Relaxed surfaces of TiSiGe (Fdd2)

Miller indices refer to the conventional cell with roughly a = 4.9 Å, b = 8.7 Å, c = 8.4 Å. A slab's termination, or an adsorbate's site, needn't be the most stable one. Unless it was free, the lattice is the bulk crystal's, which may come from another functional.

A (111) slab (16 Ge, 16 Si and 16 Ti atoms), relaxed in r2SCAN with the first 20 atoms held:
48
Lattice="4.9677 0 0 2.4211 9.4478 0 0 0 29.9235" pbc="T T F"
Ge 5.093 1.138 12.107
Ge 6.304 5.862 12.107
Ti 2.609 1.793 12.438
Ti 3.82 6.516 12.438
Ti 5.093 3.673 13.39
Ti 6.304 8.397 13.39
Si 2.609 4.298 13.706
Si 3.82 9.022 13.706
Si 3.883 1.455 14.658
Si 5.093 6.179 14.658
Ge 1.399 2.056 14.962
Ge 2.609 6.78 14.962
Ge 3.883 3.937 15.913
Ge 5.093 8.66 15.913
Ti 1.399 4.591 16.244
Ti 2.609 9.315 16.244
Ti 2.672 1.747 17.196
Ti 3.883 6.471 17.196
Si 5.156 2.373 17.512
Si 6.366 7.097 17.512
Ge 4.051 1.372 7.616
Ge 2.433 3.296 8.21
Ge 3.666 7.816 8.312
Ti 4.975 3.646 8.724
Ti 6.211 8.486 8.697
Ti 1.298 0.901 9.511
Si 5.047 6.17 9.546
Ti 2.549 5.607 9.583
Si 3.782 1.532 10.033
Si 1.387 3.385 10.83
Si 2.573 8.087 10.831
Ge 5.019 8.695 11.138
Ge 3.842 4.005 11.151
Si 2.704 4.246 18.485
Si 3.902 8.986 18.495
Ge 5.176 4.838 18.761
Ge 3.931 0.154 18.851
Ge 1.496 1.984 19.554
Ge 2.715 6.756 19.634
Ti 5.191 7.359 20.123
Ti 3.972 2.701 20.212
Ti 1.504 4.551 20.971
Ti 2.75 9.255 21.013
Si 3.997 5.217 21.234
Si 2.866 0.261 21.579
Si 1.339 2.159 21.901
Si 2.08 6.921 22.061
Ge 4.295 7.77 22.876

A (111) slab (8 Ge, 8 Si and 8 Ti atoms), relaxed in r2SCAN with the first 8 atoms held:
24
Lattice="4.8765 0 0 -1.2332 4.8122 0 0 0 28.9721" pbc="T T F"
Ti 3.697 1.077 12.438
Si 2.475 3.328 12.755
Si 1.27 0.455 13.706
Ge 0.071 2.712 14.01
Ge 2.51 4.651 14.962
Ti 2.492 2.083 15.293
Ti 0.054 4.022 16.244
Si 0.065 1.461 16.561
Ge 3.589 3.519 7.345
Ti 3.684 1.029 7.775
Si 1.252 0.435 8.603
Ti 1.192 2.965 8.625
Si 3.675 2.392 9.888
Ge 2.447 4.601 10.198
Ge 1.279 1.702 11.092
Ti 0.014 3.959 11.487
Si 2.509 3.383 17.515
Ge 2.564 0.836 17.823
Ge 0.092 2.77 18.818
Ti 0.116 0.209 19.025
Ti 2.505 2.18 20.078
Si 1.292 4.447 20.262
Si 0.09 1.719 21.224
Ge 3.283 4.161 21.699

A (113) slab (10 Ge, 10 Si and 10 Ti atoms), relaxed in r2SCAN with the first 12 atoms held:
30
Lattice="4.9677 0 0 -1.336 7.6616 0 0 0 24.6986" pbc="T T F"
Ge 1.273 2.455 10.283
Si 2.484 5.025 10.307
Ti -1.273 7.58 10.309
Ge 3.757 3.614 12.043
Ti 2.547 1.077 12.069
Si 0 6.184 12.067
Ge 2.484 6.555 12.63
Si 0.063 1.463 12.654
Ti 1.273 4.018 12.655
Ge 1.336 0.053 14.39
Si 2.547 2.622 14.414
Ti 3.757 5.177 14.415
Ge -0.015 3.196 7.292
Ti 3.789 0.604 7.511
Si 1.216 5.63 7.472
Si 1.279 1.109 7.948
Ge 3.705 6.017 7.892
Ti 2.496 3.468 8.057
Si 3.799 2.105 9.747
Ti -0.017 4.646 9.74
Ge 1.206 7.157 9.657
Ge 0.039 2.986 14.942
Ti 3.818 0.447 14.963
Si 1.285 5.599 15.081
Ti 1.346 1.614 16.659
Si -1.143 6.775 16.695
Ge 2.521 4.036 16.917
Si 3.86 1.906 17.235
Ti 0.026 4.533 17.191
Ge 1.322 7.125 17.431

A (010) slab (8 Ge, 8 Si and 8 Ti atoms), relaxed in r2SCAN:
24
Lattice="4.8765 0 0 -2.4102 4.2393 0 0 0 29.8207" pbc="T T F"
Ge -0.112 1.398 7.25
Ti 2.44 0.009 7.401
Si 2.54 2.865 7.377
Si 3.677 0.724 9.494
Ti 1.22 2.109 9.471
Ge -1.227 3.539 9.526
Si 1.238 0.716 11.68
Ti -1.2 2.111 11.682
Ge 1.213 3.538 11.666
Ge 2.425 1.422 13.834
Si 0.027 2.824 13.828
Ti 2.47 4.232 13.827
Ge -0.013 1.422 15.986
Si 2.465 2.824 15.992
Ti 0.031 4.232 15.993
Si 3.676 0.716 18.141
Ti 1.238 2.111 18.139
Ge -1.225 3.538 18.155
Si 1.239 0.724 20.327
Ti 3.659 2.109 20.35
Ge 1.212 3.539 20.295
Ti 0.001 0.009 22.42
Si 0.102 2.865 22.443
Ge 2.326 1.398 22.571

A (001) slab (8 Ge, 8 Si and 8 Ti atoms), relaxed in r2SCAN with the first 10 atoms held:
24
Lattice="4.9045 0 0 -2.4523 4.3202 0 0 0 30.8867" pbc="T T F"
Ti 0 0 12.298
Si -1.226 2.16 12.999
Ge 2.452 0 13.673
Ti 1.226 2.16 14.406
Si 0 0 15.107
Ge -1.226 2.16 15.78
Ti 2.452 0 16.513
Si 1.226 2.16 17.214
Ge 0 0 17.888
Ti -1.226 2.16 18.621
Ge -1.226 2.16 7.464
Ti 2.452 0 8.2
Si 1.226 2.16 8.76
Ge 0 0 9.277
Ti -1.226 2.16 10.249
Si 2.452 0 10.924
Ge 1.226 2.16 11.534
Si 2.452 0 19.351
Ge 1.226 2.16 19.973
Ti 0 0 20.654
Si -1.226 2.16 21.615
Ge 2.452 0 22.215
Ti 1.226 2.16 22.721
Si 0 0 23.327

A (110) slab (10 Ge, 10 Si and 10 Ti atoms), relaxed in r2SCAN:
30
Lattice="4.9677 0 0 0 8.4301 0 0 0 23.2306" pbc="T T F"
Ge 2.176 3.694 7.286
Ge 4.907 5.777 7.292
Si 2.436 0.54 7.369
Si 4.532 2.553 7.444
Ti 2.457 6.366 7.448
Ti 4.935 8.422 7.447
Ti 1.267 2.115 9.423
Ti 3.762 4.225 9.419
Si 1.256 4.95 9.436
Ge 3.724 1.341 9.536
Si 3.786 7.035 9.504
Ge 1.292 7.681 9.513
Si 0.063 0.742 11.615
Si 2.547 2.831 11.615
Ge 0.063 3.498 11.615
Ge 2.547 5.54 11.615
Ti 0.063 6.328 11.615
Ti 2.547 8.428 11.615
Ge 1.37 1.341 13.695
Si 1.307 7.035 13.727
Ge 3.801 7.681 13.717
Ti 3.826 2.115 13.807
Ti 1.331 4.225 13.812
Si 3.837 4.95 13.794
Si 0.561 2.553 15.786
Ti 2.637 6.366 15.783
Ti 0.158 8.422 15.784
Si 2.658 0.54 15.861
Ge 2.917 3.694 15.945
Ge 0.186 5.777 15.939

A (011) slab (10 Ge, 10 Si and 10 Ti atoms), relaxed in r2SCAN with the first 10 atoms held:
30
Lattice="4.9045 0 0 0 6.0358 0 0 0 28.7586" pbc="T T F"
Ge 1.226 2.205 12.358
Ge 2.452 5.223 12.358
Si 3.678 1.204 13.384
Si 0 4.222 13.384
Ti 1.226 0.221 14.391
Ti 2.452 3.239 14.391
Ge 0 2.279 15.375
Ge 3.678 5.297 15.375
Si 2.452 1.278 16.401
Si 1.226 4.296 16.401
Si 3.723 0.877 7.45
Si 4.86 3.895 7.45
Ti 1.234 0.062 8.374
Ti 2.444 3.08 8.374
Ge 0.009 2.137 9.28
Ge 3.669 5.155 9.28
Si 2.456 1.16 10.345
Si 1.223 4.178 10.345
Ti 4.899 0.162 11.361
Ti 3.684 3.18 11.361
Ti 4.901 0.281 17.42
Ti 3.682 3.299 17.42
Ge 1.217 2.334 18.41
Ge 2.461 5.352 18.41
Si 3.689 1.34 19.499
Si 4.893 4.358 19.499
Ti 1.224 0.374 20.396
Ti 2.454 3.392 20.396
Ge 4.846 2.622 21.401
Ge 3.737 5.64 21.401
